Relaxed surfaces of Sc3MgCu4 (R-3m)

Miller indices refer to the conventional cell with roughly a = 4.6 Å, c = 22.4 Å. A slab's termination, or an adsorbate's site, needn't be the most stable one. Unless it was free, the lattice is the bulk crystal's, which may come from another functional.

A (01-18) slab (16 Cu, 4 Mg and 12 Sc atoms), relaxed in RPBE:
32
Lattice="4.6213 0 0 0 13.0907 0 0 0 21.9413" pbc="T T F"
Sc 0 6.607 7.396
Sc 0 3.281 7.467
Sc 0 9.871 7.493
Mg 0 0.017 7.566
Cu 2.311 1.652 7.708
Cu 2.311 4.949 7.712
Cu 2.311 8.287 7.695
Cu 2.311 11.435 7.71
Cu 0 4.967 9.575
Cu 0 8.212 9.6
Cu 0 1.729 9.768
Sc 2.311 3.311 9.821
Cu 0 11.426 9.762
Sc 2.311 13.065 9.831
Sc 2.311 6.647 9.862
Mg 2.311 9.842 9.931
Mg 0 6.59 12.011
Sc 0 0.031 12.12
Sc 0 3.368 12.111
Sc 0 9.785 12.079
Cu 2.311 1.613 12.173
Cu 2.311 5.006 12.18
Cu 2.311 8.22 12.342
Cu 2.311 11.466 12.366
Cu 0 1.689 14.234
Cu 0 4.997 14.231
Cu 0 8.145 14.246
Cu 0 11.484 14.23
Mg 2.311 3.324 14.375
Sc 2.311 6.561 14.448
Sc 2.311 0.06 14.474
Sc 2.311 9.825 14.545

A (01-18) slab with F added as an adsorbate (32 Cu, 1 F, 8 Mg and 24 Sc atoms), relaxed in RPBE with the first 32 atoms held:
65
Lattice="9.2426 0 0 0 13.0907 0 0 0 21.9413" pbc="T T F"
Sc 0 6.607 6.146
Sc 4.621 6.607 6.146
Sc 0 3.281 6.217
Sc 4.621 3.281 6.217
Sc 0 9.871 6.243
Sc 4.621 9.871 6.243
Mg 0 0.017 6.316
Mg 4.621 0.017 6.316
Cu 2.311 8.287 6.445
Cu 6.932 8.287 6.445
Cu 2.311 1.652 6.458
Cu 6.932 1.652 6.458
Cu 2.311 4.949 6.462
Cu 6.932 4.949 6.462
Cu 2.311 11.435 6.46
Cu 6.932 11.435 6.46
Cu 0 4.967 8.325
Cu 4.621 4.967 8.325
Cu 0 8.212 8.35
Cu 4.621 8.212 8.35
Cu 0 1.729 8.518
Cu 4.621 1.729 8.518
Cu 0 11.426 8.512
Cu 4.621 11.426 8.512
Sc 2.311 3.311 8.571
Sc 6.932 3.311 8.571
Sc 2.311 6.647 8.612
Sc 6.932 6.647 8.612
Sc 2.311 13.065 8.581
Sc 6.932 13.065 8.581
Mg 2.311 9.842 8.681
Mg 6.932 9.842 8.681
Sc 0.023 0.043 10.849
Sc 4.598 0.042 10.849
Mg 0.005 6.589 10.764
Mg 4.617 6.589 10.763
Sc 0.015 9.766 10.814
Sc 4.607 9.766 10.814
Cu 6.931 1.627 10.907
Sc 0.004 3.371 10.859
Sc 4.617 3.37 10.858
Cu 2.311 5.009 10.945
Cu 6.931 5.01 10.921
Cu 2.311 1.618 10.967
Cu 2.311 8.221 11.119
Cu 6.932 8.201 11.069
Cu 6.932 11.471 11.058
Cu 2.311 11.468 11.158
Cu 4.736 11.481 12.867
Cu 9.129 11.481 12.868
Cu 0.026 1.66 12.978
Cu 4.594 1.66 12.977
Cu 0.006 4.994 12.983
Cu 4.616 4.995 12.982
Cu 0.02 8.166 12.998
Cu 4.603 8.166 12.998
Mg 2.311 3.314 13.148
Mg 6.932 3.325 13.115
Sc 6.932 0.091 13.173
Sc 2.311 6.566 13.214
Sc 6.932 6.559 13.187
Sc 6.932 9.806 13.251
Sc 2.311 9.889 13.405
Sc 2.31 13.071 13.367
F 2.31 11.507 14.732

A (01-18) slab with F added as an adsorbate (32 Cu, 1 F, 8 Mg and 24 Sc atoms), relaxed in RPBE with the first 32 atoms held:
65
Lattice="9.2426 0 0 0 13.0907 0 0 0 21.9413" pbc="T T F"
Sc 0 6.607 6.146
Sc 4.621 6.607 6.146
Sc 0 3.281 6.217
Sc 4.621 3.281 6.217
Sc 0 9.871 6.243
Sc 4.621 9.871 6.243
Mg 0 0.017 6.316
Mg 4.621 0.017 6.316
Cu 2.311 8.287 6.445
Cu 6.932 8.287 6.445
Cu 2.311 1.652 6.458
Cu 6.932 1.652 6.458
Cu 2.311 4.949 6.462
Cu 6.932 4.949 6.462
Cu 2.311 11.435 6.46
Cu 6.932 11.435 6.46
Cu 0 4.967 8.325
Cu 4.621 4.967 8.325
Cu 0 8.212 8.35
Cu 4.621 8.212 8.35
Cu 0 1.729 8.518
Cu 4.621 1.729 8.518
Cu 0 11.426 8.512
Cu 4.621 11.426 8.512
Sc 2.311 3.311 8.571
Sc 6.932 3.311 8.571
Sc 2.311 6.647 8.612
Sc 6.932 6.647 8.612
Sc 2.311 13.065 8.581
Sc 6.932 13.065 8.581
Mg 2.311 9.842 8.681
Mg 6.932 9.842 8.681
Sc 0.017 3.391 10.834
Sc 4.603 3.395 10.835
Mg 0.008 6.605 10.762
Mg 4.614 6.605 10.756
Sc 0 9.795 10.83
Sc 4.618 9.795 10.831
Sc 0.029 0.027 10.857
Sc 4.589 0.027 10.854
Cu 6.931 1.602 10.905
Cu 6.934 5.032 10.91
Cu 2.313 1.67 11.013
Cu 2.313 4.974 10.995
Cu 2.312 8.243 11.099
Cu 6.932 8.224 11.078
Cu 2.31 11.474 11.135
Cu 6.932 11.479 11.083
Cu 4.723 1.701 12.875
Cu 9.125 1.702 12.881
Cu 0.008 4.99 12.972
Cu 4.594 5.009 12.971
Cu 4.609 8.146 12.995
Cu 9.238 8.169 13.002
Cu 0.01 11.503 12.978
Cu 4.597 11.509 12.976
Mg 6.922 3.36 13.099
Sc 6.925 0.04 13.204
Sc 2.297 6.576 13.211
Sc 6.93 6.568 13.183
Mg 2.306 3.284 13.315
Sc 2.312 9.848 13.291
Sc 6.919 9.839 13.274
Sc 2.304 0.18 13.366
F 2.302 1.733 14.67

A (01-18) slab (32 Cu, 8 Mg and 24 Sc atoms), relaxed in RPBE with the first 32 atoms held:
64
Lattice="9.2426 0 0 0 13.0907 0 0 0 21.9413" pbc="T T F"
Sc 0 6.607 6.146
Sc 4.621 6.607 6.146
Sc 0 3.281 6.217
Sc 4.621 3.281 6.217
Sc 0 9.871 6.243
Sc 4.621 9.871 6.243
Mg 0 0.017 6.316
Mg 4.621 0.017 6.316
Cu 2.311 8.287 6.445
Cu 6.932 8.287 6.445
Cu 2.311 1.652 6.458
Cu 6.932 1.652 6.458
Cu 2.311 4.949 6.462
Cu 6.932 4.949 6.462
Cu 2.311 11.435 6.46
Cu 6.932 11.435 6.46
Cu 0 4.967 8.325
Cu 4.621 4.967 8.325
Cu 0 8.212 8.35
Cu 4.621 8.212 8.35
Cu 0 1.729 8.518
Cu 4.621 1.729 8.518
Cu 0 11.426 8.512
Cu 4.621 11.426 8.512
Sc 2.311 3.311 8.571
Sc 6.932 3.311 8.571
Sc 2.311 6.647 8.612
Sc 6.932 6.647 8.612
Sc 2.311 13.065 8.581
Sc 6.932 13.065 8.581
Mg 2.311 9.842 8.681
Mg 6.932 9.842 8.681
Mg -0.001 6.593 10.757
Mg 4.622 6.593 10.756
Sc 0.001 9.782 10.825
Sc 4.621 9.782 10.825
Sc 0 0.026 10.863
Sc 4.621 0.026 10.863
Cu 2.311 1.619 10.93
Cu 6.931 1.614 10.929
Sc 0 3.373 10.854
Sc 4.621 3.372 10.853
Cu 2.311 5.013 10.931
Cu 6.931 5.012 10.927
Cu 2.311 8.216 11.082
Cu 6.932 8.218 11.084
Cu 2.311 11.47 11.102
Cu 6.932 11.469 11.107
Cu 0 1.689 12.975
Cu 4.62 1.689 12.974
Cu 0.001 5 12.978
Cu 4.621 5.001 12.977
Cu 0 8.148 12.999
Cu 4.622 8.148 12.999
Cu 0 11.486 12.979
Cu 4.621 11.485 12.978
Mg 2.311 3.33 13.13
Mg 6.932 3.33 13.125
Sc 2.31 0.063 13.215
Sc 6.932 0.064 13.217
Sc 2.311 6.565 13.197
Sc 6.932 6.563 13.195
Sc 2.311 9.829 13.28
Sc 6.932 9.827 13.283

A (11-20) slab (16 Cu, 4 Mg and 12 Sc atoms), relaxed in RPBE:
32
Lattice="8.0043 0 0 2.6681 7.5806 0 0 0 21.832" pbc="T T F"
Sc 0 0 7.361
Sc 2.665 1.954 7.447
Sc 8.007 5.627 7.447
Mg 5.336 3.79 7.454
Cu 8.033 2.817 7.644
Cu 2.639 4.764 7.644
Cu 5.308 0.883 7.663
Cu 5.364 6.698 7.663
Cu 1.287 0.894 9.58
Cu 9.386 6.687 9.58
Cu 3.97 2.799 9.653
Cu 6.703 4.782 9.653
Sc 4.002 0 9.814
Sc 6.664 1.946 9.79
Mg 1.334 3.79 9.834
Sc 4.008 5.635 9.79
Sc 0 0 12.018
Sc 2.662 1.946 12.042
Mg 5.336 3.79 11.998
Sc 8.01 5.635 12.042
Cu 7.972 2.799 12.179
Cu 2.701 4.782 12.179
Cu 5.289 0.894 12.252
Cu 5.383 6.687 12.252
Cu 1.306 0.883 14.169
Cu 4.031 2.817 14.188
Cu 6.641 4.764 14.188
Cu 9.366 6.698 14.169
Sc 6.668 1.954 14.385
Mg 1.334 3.79 14.378
Sc 4.005 5.627 14.385
Sc 4.002 0 14.471

A (11-20) slab with F added as an adsorbate (16 Cu, 1 F, 4 Mg and 12 Sc atoms), relaxed in RPBE with the first 16 atoms held:
33
Lattice="8.0043 0 0 2.6681 7.5806 0 0 0 21.832" pbc="T T F"
Sc 0 0 6.111
Sc 2.665 1.954 6.197
Mg 5.336 3.79 6.204
Sc 8.007 5.627 6.197
Cu 5.308 0.883 6.413
Cu 8.033 2.817 6.394
Cu 2.639 4.764 6.394
Cu 5.364 6.698 6.413
Cu 1.287 0.894 8.33
Cu 9.386 6.687 8.33
Cu 3.97 2.799 8.403
Cu 6.703 4.782 8.403
Sc 6.664 1.946 8.54
Sc 4.008 5.635 8.54
Sc 4.002 0 8.564
Mg 1.334 3.79 8.584
Mg 5.358 3.799 10.724
Sc 8.003 0.017 10.756
Sc 2.646 1.928 10.764
Sc 7.989 5.642 10.773
Cu 2.704 4.784 10.925
Cu 5.292 0.906 11.05
Cu 7.939 2.788 10.96
Cu 5.399 6.719 11.029
Cu 3.972 2.944 12.785
Cu 9.402 6.583 12.813
Cu 1.311 0.909 12.904
Cu 6.64 4.775 12.921
Mg 9.309 3.772 13.119
Sc 4.02 5.675 13.13
Sc 4.056 0.056 13.335
Sc 6.614 1.903 13.268
F 5.369 0.981 14.666

A (11-20) slab with F added as an adsorbate (16 Cu, 1 F, 4 Mg and 12 Sc atoms), relaxed in RPBE with the first 16 atoms held:
33
Lattice="8.0043 0 0 2.6681 7.5806 0 0 0 21.832" pbc="T T F"
Sc 0 0 6.111
Sc 2.665 1.954 6.197
Mg 5.336 3.79 6.204
Sc 8.007 5.627 6.197
Cu 5.308 0.883 6.413
Cu 8.033 2.817 6.394
Cu 2.639 4.764 6.394
Cu 5.364 6.698 6.413
Cu 1.287 0.894 8.33
Cu 9.386 6.687 8.33
Cu 3.97 2.799 8.403
Cu 6.703 4.782 8.403
Sc 6.664 1.946 8.54
Sc 4.008 5.635 8.54
Sc 4.002 0 8.564
Mg 1.334 3.79 8.584
Mg 5.338 3.812 10.72
Sc 2.678 7.56 10.75
Sc 2.64 1.936 10.776
Sc 8.004 5.614 10.78
Cu 8.014 2.815 10.948
Cu 5.289 0.889 10.975
Cu 2.678 4.762 10.981
Cu 5.363 6.667 10.998
Cu 4.127 2.742 12.813
Cu 9.298 6.778 12.826
Cu 1.315 0.872 12.91
Cu 6.615 4.756 12.924
Sc 6.715 1.962 13.115
Sc 6.649 7.564 13.203
Mg 1.377 3.83 13.284
Sc 3.919 5.577 13.276
F 2.65 4.743 14.614

A (11-20) slab with F added as an adsorbate (16 Cu, 1 F, 4 Mg and 12 Sc atoms), relaxed in RPBE with the first 16 atoms held:
33
Lattice="8.0043 0 0 2.6681 7.5806 0 0 0 21.832" pbc="T T F"
Sc 0 0 6.111
Sc 2.665 1.954 6.197
Mg 5.336 3.79 6.204
Sc 8.007 5.627 6.197
Cu 5.308 0.883 6.413
Cu 8.033 2.817 6.394
Cu 2.639 4.764 6.394
Cu 5.364 6.698 6.413
Cu 1.287 0.894 8.33
Cu 9.386 6.687 8.33
Cu 3.97 2.799 8.403
Cu 6.703 4.782 8.403
Sc 6.664 1.946 8.54
Sc 4.008 5.635 8.54
Sc 4.002 0 8.564
Mg 1.334 3.79 8.584
Sc 0 0 10.744
Mg 5.336 3.79 10.694
Sc 2.666 1.933 10.789
Sc 8.007 5.648 10.789
Cu 7.973 2.805 10.919
Cu 2.699 4.776 10.919
Cu 5.288 0.892 11.043
Cu 5.385 6.689 11.043
Cu 1.27 0.877 12.873
Cu 4.079 2.869 12.854
Cu 6.593 4.712 12.854
Cu 9.402 6.703 12.873
Sc 6.691 1.957 13.133
Mg 1.334 3.79 13.09
Sc 3.981 5.623 13.133
Sc 4.002 0 13.446
F 4.002 0 15.318
